Relaxed surfaces of CdGa2S4 (I-4)

Miller indices refer to the conventional cell with roughly a = 5.5 Å, c = 10.1 Å. A slab's termination, or an adsorbate's site, needn't be the most stable one. Unless it was free, the lattice is the bulk crystal's, which may come from another functional.

A (100) slab (4 Cd, 8 Ga and 16 S atoms), relaxed in r2SCAN+rVV10:
28
Lattice="5.5039 0 0 0 10.0864 0 0 0 25.625" pbc="T T F"
S 3.824 1.117 6.942
S 1.374 3.864 7.233
Ga 2.773 2.459 8.297
Cd 5.244 0.433 8.737
Ga 0.323 4.635 8.95
S 4.12 3.628 9.876
S 1.252 6.44 9.904
S 1.55 1.435 10.06
S 4.042 8.703 10.115
Ga 2.727 0 11.365
Cd 2.791 5.081 11.444
Ga 5.49 7.577 11.448
S 4.016 1.391 12.66
S 1.491 8.729 12.709
S 1.261 3.685 12.916
S 4.239 6.434 12.965
Cd 5.465 0.038 14.181
Ga 2.766 2.534 14.177
Ga 0.025 5.043 14.26
S 4.213 3.66 15.51
S 1.202 6.478 15.565
S 1.5 1.397 15.721
S 4.136 8.671 15.749
Ga 2.429 9.678 16.675
Cd 3.012 5.476 16.888
Ga 5.483 7.502 17.328
S 1.378 8.907 18.392
S 4.432 6.16 18.683

A (100) slab (6 Cd, 12 Ga and 24 S atoms), relaxed in r2SCAN+rVV10 with the first 18 atoms held:
42
Lattice="5.5039 0 0 0 10.0864 0 0 0 31.1289" pbc="T T F"
S 4.037 1.389 12.694
S 1.495 8.698 12.722
S 1.257 3.654 12.903
S 4.219 6.432 12.931
Cd 0 0 14.188
Ga 2.752 2.522 14.188
Ga 0 5.043 14.188
S 1.285 6.432 15.446
S 4.247 3.654 15.474
S 1.467 1.389 15.683
S 4.009 8.698 15.655
Ga 2.752 0 16.94
Cd 2.752 5.043 16.94
Ga 0 7.565 16.94
S 4.037 1.389 18.198
S 1.495 8.698 18.226
S 1.257 3.654 18.407
S 4.219 6.432 18.435
S 3.832 1.101 6.952
S 1.379 3.839 7.236
Ga 2.776 2.438 8.305
Cd 5.259 0.427 8.746
Ga 0.324 4.622 8.945
S 4.13 3.609 9.878
S 1.252 6.433 9.888
S 1.558 1.425 10.08
S 4.039 8.71 10.122
Ga 2.741 0 11.4
Cd 2.77 5.054 11.424
Ga 5.495 7.579 11.433
Cd 5.486 0.011 19.705
Ga 2.761 2.536 19.696
Ga 0.011 5.043 19.729
S 4.217 3.667 21.007
S 1.194 6.468 21.048
S 1.5 1.39 21.241
S 4.126 8.652 21.251
Ga 2.428 9.665 22.184
Cd 2.997 5.471 22.383
Ga 5.48 7.481 22.824
S 1.373 8.882 23.893
S 4.424 6.144 24.177
